Relaxed structures from a DFT study of the aqueous equilibrium [Zn(H2O)6]²⁺ + C4H4O5²⁻ ⇌ [Zn(C4H4O5)(H2O)5] + H2O; ligand, in any protonation state: L-malate

They can include metastable forms and fragments. Learned potentials proposed many of the starting structures.

A dissolved species (4 C, 14 H, 10 O and 1 Zn atoms, singlet), relaxed in B3LYP-D4 in a continuum of water:
29
pbc="F F F"
Zn 0.662 -1.273 0.268
O -2.601 1.677 -1.834
C -1.649 2.377 -1.043
C -1.881 2.138 0.452
C -1.336 0.824 0.992
O -1.004 -0.069 0.146
O -1.221 0.688 2.238
C -0.219 2.002 -1.478
O -0.109 1.286 -2.514
O 0.737 2.429 -0.779
H -1.757 3.462 -1.228
H -2.965 2.176 0.654
H -1.433 2.952 1.039
O 1.983 0.407 0.499
O 0.335 -1.441 2.374
O 2.417 -2.512 0.368
O 0.883 -1.123 -1.835
O -0.489 -3.069 -0.038
H 3.188 -2.049 0.734
H -0.165 -3.634 -0.758
H 1.804 -1.215 -2.123
H 1.596 1.196 0.031
H 1.124 -1.284 2.916
H -2.074 1.217 -2.516
H 0.583 -0.231 -2.159
H 2.076 0.677 1.426
H 2.314 -3.309 0.914
H -0.267 -0.65 2.514
H -0.531 -3.647 0.741

A dissolved species (4 C, 10 H, 8 O and 1 Zn atoms, singlet), relaxed in B3LYP-D4 in a continuum of water:
23
pbc="F F F"
Zn 0.507 -0.83 0.066
O -0.326 0.536 -1.416
C -0.241 1.822 -0.78
C -1.375 2.039 0.227
C -1.51 1.056 1.396
O -0.837 -0.033 1.403
O -2.314 1.361 2.301
C 1.15 1.926 -0.123
O 1.741 0.83 0.16
O 1.598 3.062 0.11
H -0.303 2.607 -1.548
H -2.333 2.01 -0.32
H -1.295 3.055 0.642
O -0.896 -2.344 -0.475
O 1.813 -1.826 -1.314
O 1.471 -1.896 1.628
H 2.549 -1.261 -1.601
H 1.714 -2.813 1.421
H -0.547 -3.25 -0.49
H 0.95 -1.944 2.446
H -1.234 0.376 -1.723
H -1.66 -2.373 0.124
H 1.377 -2.111 -2.134

A dissolved species (4 C, 12 H, 9 O and 1 Zn atoms, singlet), relaxed in B3LYP-D4 in a continuum of water:
26
pbc="F F F"
Zn -1.204 -0.277 -1.19
O 2.271 0.87 3.621
C 1.643 0.352 2.459
C 0.912 1.489 1.714
C 0.037 0.972 0.6
O -0.919 0.178 0.88
O 0.266 1.277 -0.607
C 2.696 -0.347 1.567
O 3.893 -0.233 1.928
O 2.293 -0.979 0.551
H 0.902 -0.408 2.757
H 1.639 2.214 1.322
H 0.267 1.997 2.448
O -0.924 -0.271 -3.276
O -2.694 -1.759 -1.058
O -2.729 1.193 -1.487
O 0.261 -1.781 -0.954
H 3.227 0.716 3.472
H -0.029 -0.523 -3.557
H -1.094 0.588 -3.695
H -3.494 -1.603 -1.588
H -2.391 -2.65 -1.298
H -3.581 0.853 -1.806
H -2.938 1.684 -0.676
H 1.001 -1.476 -0.354
H 0.686 -2.076 -1.774

A dissolved species (4 C, 14 H, 10 O and 1 Zn atoms, singlet), relaxed in B3LYP-D4 in a continuum of water:
29
pbc="F F F"
Zn 0.613 -1.285 0.354
O -2.505 1.736 -1.872
C -1.555 2.416 -1.06
C -1.837 2.2 0.43
C -1.343 0.876 0.999
O -1.014 -0.035 0.172
O -1.265 0.752 2.248
C -0.125 1.995 -1.449
O -0.007 1.265 -2.475
O 0.823 2.401 -0.727
H -1.626 3.502 -1.258
H -2.924 2.269 0.601
H -1.384 3.007 1.022
O 1.974 0.358 0.606
O 0.224 -1.418 2.449
O 2.326 -2.564 0.588
O 0.88 -1.17 -1.747
O -0.58 -3.057 0.067
H 2.272 -3.408 0.111
H -0.376 -3.553 -0.743
H 1.802 -1.3 -2.019
H 1.622 1.153 0.123
H 1.003 -1.283 3.011
H -1.971 1.252 -2.532
H 0.622 -0.271 -2.089
H 2.052 0.632 1.533
H 3.161 -2.159 0.301
H -0.357 -0.609 2.567
H -0.505 -3.703 0.788

A dissolved species with 12 outer waters (4 C, 38 H, 22 O and 1 Zn atoms, singlet), relaxed in B3LYP-D4 in a continuum of water:
65
pbc="F F F"
Zn -0.343 -1.063 0.409
O -3.383 2.169 -1.754
C -2.265 2.798 -1.135
C -2.365 2.723 0.387
C -2.03 1.37 0.996
O -1.808 0.405 0.207
O -1.953 1.286 2.255
C -0.962 2.205 -1.696
O -1.073 1.404 -2.664
O 0.132 2.567 -1.177
H -2.255 3.867 -1.418
H -3.383 3.008 0.695
H -1.695 3.465 0.844
O 1.124 0.566 0.51
O -0.574 -0.998 2.555
O 1.246 -2.463 0.511
O -0.176 -1.062 -1.725
O -1.825 -2.587 0.295
H 2.027 -2.075 0.969
H -1.672 -3.177 -0.479
H 0.778 -1.189 -1.982
H 0.911 1.21 -0.2
H 0.27 -0.778 3.032
H -3.008 1.617 -2.469
H -0.481 -0.219 -2.129
H 0.996 1.086 1.342
H 1.045 -3.325 0.964
H -1.149 -0.187 2.632
H -1.849 -3.14 1.105
O 0.692 2.197 2.723
H 0.798 3 2.157
H -0.271 2.02 2.733
O 3.224 -0.866 1.506
H 4.144 -0.862 1.204
H 2.744 -0.201 0.965
O 0.836 4.226 0.878
H 1.733 4.508 0.645
H 0.532 3.678 0.112
O -5.081 0.462 -0.333
H -4.481 1.075 -0.816
H -5.972 0.751 -0.576
O -1.522 -3.522 2.88
H -1.239 -2.581 2.983
H -2.148 -3.711 3.594
O 1.731 -0.199 3.775
H 1.532 0.732 3.543
H 2.402 -0.467 3.112
O 0.901 0.922 -4.544
H 0.182 1.069 -3.884
H 1.082 -0.029 -4.504
O 2.372 -1.77 -2.07
H 2.232 -2.227 -1.219
H 3.003 -1.035 -1.87
O 0.668 -4.756 1.809
H -0.153 -4.459 2.269
H 0.383 -5.463 1.211
O 2.449 2.29 -2.658
H 2.073 1.819 -3.435
H 1.656 2.409 -2.084
O -1.244 -3.593 -2.183
H -0.49 -4.199 -2.245
H -0.847 -2.693 -2.218
O 4.06 0.351 -1.657
H 3.487 1.105 -1.962
H 4.251 0.536 -0.725

A dissolved species with 12 outer waters (4 C, 34 H, 20 O and 1 Zn atoms, singlet), relaxed in B3LYP-D4 in a continuum of water:
59
pbc="F F F"
Zn -0.027 -0.3 0.048
O -0.667 1.101 -1.479
C -0.85 2.357 -0.824
C -2.184 2.436 -0.07
C -2.424 1.409 1.033
O -1.848 0.268 0.977
O -3.243 1.706 1.934
C 0.325 2.567 0.146
O 0.862 1.517 0.63
O 0.659 3.731 0.439
H -0.824 3.165 -1.569
H -3.002 2.299 -0.799
H -2.305 3.445 0.347
O -0.885 -2.017 -0.89
O 1.795 -0.847 -0.984
O 0.595 -1.379 1.736
H 2.52 -0.293 -0.601
H 0.47 -2.342 1.567
H -0.553 -2.82 -0.417
H 0.11 -1.164 2.586
H -1.503 0.805 -1.951
H -1.865 -2.003 -0.764
H 1.691 -0.542 -1.924
O -0.829 -1.773 -3.632
H -0.911 -2.592 -4.142
H -0.775 -2.04 -2.684
O -0.57 -0.823 4.058
H -0.085 -0.102 4.487
H -1.517 -0.524 4.039
O -3.488 -1.419 -0.466
H -3.138 -0.864 0.264
H -4.208 -1.951 -0.095
O 5.691 2.458 0.352
H 4.905 1.861 0.364
H 6.009 2.429 -0.562
O -0.587 5.951 -0.602
H -0.135 5.143 -0.255
H 0.131 6.515 -0.924
O -2.753 0.08 -2.752
H -3.182 -0.433 -2.035
H -2.224 -0.588 -3.24
O 3.297 -1.159 2.362
H 2.339 -1.284 2.161
H 3.718 -1.986 2.081
O -3.17 -0.007 4.023
H -3.763 -0.751 3.842
H -3.248 0.588 3.228
O 3.498 0.787 0.433
H 3.56 0.124 1.164
H 2.655 1.261 0.615
O 1.157 0.158 -3.423
H 0.585 0.759 -2.903
H 0.535 -0.558 -3.684
O 2.685 -3.433 -0.645
H 2.406 -2.508 -0.852
H 2.804 -3.862 -1.505
O 0.364 -3.872 0.644
H 0.149 -4.773 0.928
H 1.244 -3.908 0.187
